Relaxed structures: P-6m2 TaN(10-10) on Im-3m W(110)

10 cells of TaN(10-10) on 12 of W(110), with [1-213] along [1-1-1]; the film is strained by +0.5% and −0.2% in the plane and +0.1% along its normal. The learned potential PET-MAD placed the film on the substrate, for up to three pairs of terminations. DFT then relaxed up to 6 Å on each side of the interface, with the rest of the substrate held and the rest of the film rigid, and the same atoms of each slab alone.

The interface (50 N, 50 Ta and 72 W atoms), relaxed in r2SCAN+rVV10:
172
Lattice="-8.2069 0 0 -1.8238 -10.3168 0 0 0 38.4" pbc="T T F"
W -9.118 -9.024 7.275
W -6.382 -9.024 7.275
W -3.647 -9.024 7.275
W -7.294 -6.445 7.275
W -4.559 -6.445 7.275
W -1.823 -6.445 7.275
W -8.206 -3.866 7.275
W -5.47 -3.866 7.275
W -2.735 -3.866 7.275
W -6.382 -1.287 7.275
W -3.647 -1.287 7.275
W -0.911 -1.287 7.275
W -10.029 -10.315 9.426
W -7.294 -10.315 9.426
W -4.558 -10.315 9.426
W -8.206 -7.736 9.426
W -5.47 -7.736 9.426
W -2.734 -7.736 9.426
W -9.118 -5.157 9.426
W -6.382 -5.157 9.426
W -3.646 -5.157 9.426
W -7.294 -2.578 9.426
W -4.558 -2.578 9.426
W -1.823 -2.578 9.426
W -9.119 -9.027 11.654
W -6.383 -9.027 11.654
W -3.647 -9.027 11.654
W -7.295 -6.448 11.654
W -4.559 -6.448 11.654
W -1.824 -6.448 11.654
W -8.207 -3.869 11.654
W -5.471 -3.869 11.654
W -2.736 -3.869 11.654
W -6.383 -1.29 11.654
W -3.647 -1.29 11.654
W -0.912 -1.29 11.654
W -4.561 -10.312 13.883
W -1.826 -10.314 13.886
W -8.207 -7.737 13.891
W -5.469 -7.742 13.887
W -2.738 -7.733 13.887
W -6.382 -5.161 13.886
W -3.646 -5.162 13.883
W -0.913 -5.153 13.88
W -7.295 -2.579 13.889
W -4.557 -2.579 13.892
W -1.827 -2.579 13.892
W -5.471 -0.005 13.88
W -9.105 -9.029 16.103
W -6.388 -9.038 16.122
W -3.642 -9.011 16.128
W -4.564 -6.465 16.128
W -7.309 -6.446 16.103
W -1.82 -6.437 16.124
W -8.197 -3.87 16.114
W -5.476 -3.882 16.125
W -2.731 -3.885 16.12
W -6.395 -1.288 16.114
W -3.653 -1.274 16.12
W -0.909 -1.276 16.125
W -4.509 -2.559 18.226
W -1.877 -2.6 18.226
W -5.568 -7.825 18.321
W -2.635 -7.652 18.326
W -10.014 -10.27 18.379
W -4.45 -10.167 18.361
W -8.206 -7.735 18.381
W -3.759 -5.309 18.362
W -6.401 -5.206 18.379
W -0.93 -5.049 18.387
W -7.296 -2.578 18.408
W -5.453 -0.108 18.387
N -5.101 -8.784 20.242
N -9.254 -8.733 20.17
N -7.175 -6.737 20.177
N -3.116 -6.684 20.24
N -5.17 -4.684 20.181
N -3.195 -2.577 20.168
N -1.222 -0.47 20.18
N -1.081 -4.687 20.398
N -7.299 -2.577 20.425
N -5.31 -0.466 20.398
Ta -7.159 -8.77 21.003
Ta -3.07 -8.762 20.995
Ta -9.265 -6.7 21.003
Ta -5.147 -6.708 20.996
Ta -7.256 -4.634 21.005
Ta -3.133 -4.632 21.004
Ta -5.253 -2.565 20.993
Ta -1.139 -2.589 20.993
Ta -7.343 -0.521 21.005
Ta -3.259 -0.522 21.003
N -8.175 -9.783 22.71
N -4.069 -9.803 22.695
N -6.157 -7.735 22.696
N -2.06 -7.736 22.695
N -8.249 -5.687 22.71
N -4.148 -5.668 22.695
N -6.241 -3.619 22.713
N -2.144 -3.597 22.712
N -4.249 -1.556 22.712
N -8.358 -1.534 22.712
Ta -6.117 -9.798 23.548
Ta -2.014 -9.795 23.544
Ta -8.212 -7.735 23.546
Ta -4.108 -7.735 23.542
Ta -6.202 -5.676 23.544
Ta -2.1 -5.673 23.548
Ta -4.199 -3.61 23.544
Ta -2.194 -1.544 23.544
Ta -8.303 -3.607 23.552
Ta -6.297 -1.546 23.552
N -9.214 -8.767 25.239
N -5.111 -8.767 25.239
N -7.208 -6.704 25.239
N -3.105 -6.704 25.239
N -5.202 -4.64 25.239
N -1.099 -4.64 25.239
N -7.3 -2.577 25.239
N -3.196 -2.577 25.239
N -5.293 -0.513 25.239
N -1.19 -0.513 25.239
Ta -7.164 -8.766 26.085
Ta -3.061 -8.766 26.085
Ta -9.262 -6.703 26.085
Ta -5.158 -6.703 26.085
Ta -7.255 -4.64 26.085
Ta -3.152 -4.64 26.085
Ta -5.249 -2.576 26.085
Ta -1.146 -2.576 26.085
Ta -7.347 -0.513 26.085
Ta -3.243 -0.513 26.085
N -8.17 -9.797 27.766
N -4.067 -9.797 27.766
N -6.164 -7.733 27.766
N -2.061 -7.733 27.766
N -8.261 -5.67 27.766
N -4.158 -5.67 27.766
N -6.255 -3.607 27.766
N -2.152 -3.607 27.766
N -8.353 -1.543 27.766
N -4.249 -1.543 27.766
Ta -6.117 -9.796 28.617
Ta -2.014 -9.796 28.617
Ta -8.214 -7.732 28.617
Ta -4.111 -7.732 28.617
Ta -6.208 -5.669 28.617
Ta -2.105 -5.669 28.617
Ta -8.306 -3.606 28.617
Ta -4.202 -3.606 28.617
Ta -6.299 -1.542 28.617
Ta -2.196 -1.542 28.617
N -9.22 -8.762 30.302
N -5.116 -8.762 30.302
N -7.213 -6.699 30.302
N -3.11 -6.699 30.302
N -5.207 -4.636 30.302
N -1.104 -4.636 30.302
N -7.305 -2.572 30.302
N -3.201 -2.572 30.302
N -5.299 -0.509 30.302
N -1.195 -0.509 30.302
Ta -7.165 -8.76 31.13
Ta -3.062 -8.76 31.13
Ta -9.263 -6.696 31.13
Ta -5.159 -6.696 31.13
Ta -7.257 -4.633 31.13
Ta -3.153 -4.633 31.13
Ta -5.25 -2.57 31.13
Ta -1.147 -2.57 31.13
Ta -7.348 -0.506 31.13
Ta -3.244 -0.506 31.13

The strained slab of P-6m2 TaN(10-10) alone (50 N and 50 Ta atoms), relaxed in r2SCAN+rVV10:
100
Lattice="-8.2069 0 0 -1.8238 -10.3168 0 0 0 24" pbc="T T F"
N -9.222 -8.764 6.621
N -5.118 -8.765 6.621
N -7.215 -6.701 6.621
N -3.112 -6.701 6.622
N -5.209 -4.638 6.622
N -1.106 -4.638 6.62
N -7.307 -2.575 6.621
N -3.203 -2.574 6.621
N -5.301 -0.511 6.621
N -1.197 -0.511 6.621
Ta -7.17 -8.764 7.214
Ta -3.066 -8.764 7.214
Ta -9.267 -6.701 7.214
Ta -5.164 -6.701 7.214
Ta -7.261 -4.638 7.214
Ta -3.157 -4.638 7.214
Ta -5.255 -2.574 7.214
Ta -1.151 -2.575 7.214
Ta -7.352 -0.511 7.214
Ta -3.248 -0.511 7.214
N -8.173 -9.796 8.974
N -4.07 -9.797 8.974
N -6.167 -7.733 8.974
N -2.064 -7.733 8.974
N -8.265 -5.67 8.974
N -4.161 -5.67 8.974
N -6.258 -3.607 8.974
N -2.155 -3.606 8.974
N -8.356 -1.543 8.974
N -4.252 -1.543 8.974
Ta -6.122 -9.796 9.807
Ta -2.018 -9.796 9.807
Ta -8.219 -7.733 9.807
Ta -4.115 -7.733 9.807
Ta -6.213 -5.67 9.807
Ta -2.109 -5.67 9.807
Ta -8.31 -3.606 9.807
Ta -4.207 -3.607 9.807
Ta -6.304 -1.543 9.807
Ta -2.2 -1.543 9.807
N -9.222 -8.765 11.505
N -5.119 -8.765 11.505
N -7.216 -6.701 11.505
N -3.112 -6.701 11.505
N -5.21 -4.638 11.505
N -1.106 -4.638 11.505
N -7.307 -2.575 11.505
N -3.203 -2.575 11.505
N -5.301 -0.511 11.505
N -1.197 -0.511 11.505
Ta -7.172 -8.764 12.351
Ta -3.068 -8.764 12.351
Ta -9.269 -6.701 12.351
Ta -5.166 -6.701 12.351
Ta -7.263 -4.637 12.351
Ta -3.16 -4.637 12.351
Ta -5.257 -2.574 12.351
Ta -1.153 -2.574 12.351
Ta -7.354 -0.511 12.351
Ta -3.251 -0.511 12.351
N -8.178 -9.794 14.032
N -4.074 -9.794 14.032
N -6.172 -7.731 14.032
N -2.068 -7.731 14.032
N -8.269 -5.668 14.032
N -4.165 -5.668 14.032
N -6.263 -3.604 14.032
N -2.159 -3.604 14.032
N -8.36 -1.541 14.032
N -4.257 -1.541 14.032
Ta -6.125 -9.793 14.884
Ta -2.021 -9.793 14.884
Ta -8.222 -7.73 14.884
Ta -4.118 -7.73 14.884
Ta -6.216 -5.667 14.884
Ta -2.112 -5.667 14.884
Ta -8.313 -3.603 14.884
Ta -4.21 -3.603 14.884
Ta -6.307 -1.54 14.884
Ta -2.204 -1.54 14.884
N -9.227 -8.76 16.568
N -5.124 -8.76 16.568
N -7.221 -6.697 16.568
N -3.118 -6.697 16.568
N -5.215 -4.633 16.568
N -1.111 -4.633 16.568
N -7.312 -2.57 16.568
N -3.209 -2.57 16.568
N -5.306 -0.507 16.568
N -1.203 -0.507 16.568
Ta -7.173 -8.757 17.396
Ta -3.07 -8.757 17.396
Ta -9.27 -6.694 17.396
Ta -5.167 -6.694 17.396
Ta -7.264 -4.631 17.396
Ta -3.161 -4.631 17.396
Ta -5.258 -2.567 17.396
Ta -1.155 -2.567 17.396
Ta -7.355 -0.504 17.396
Ta -3.252 -0.504 17.396
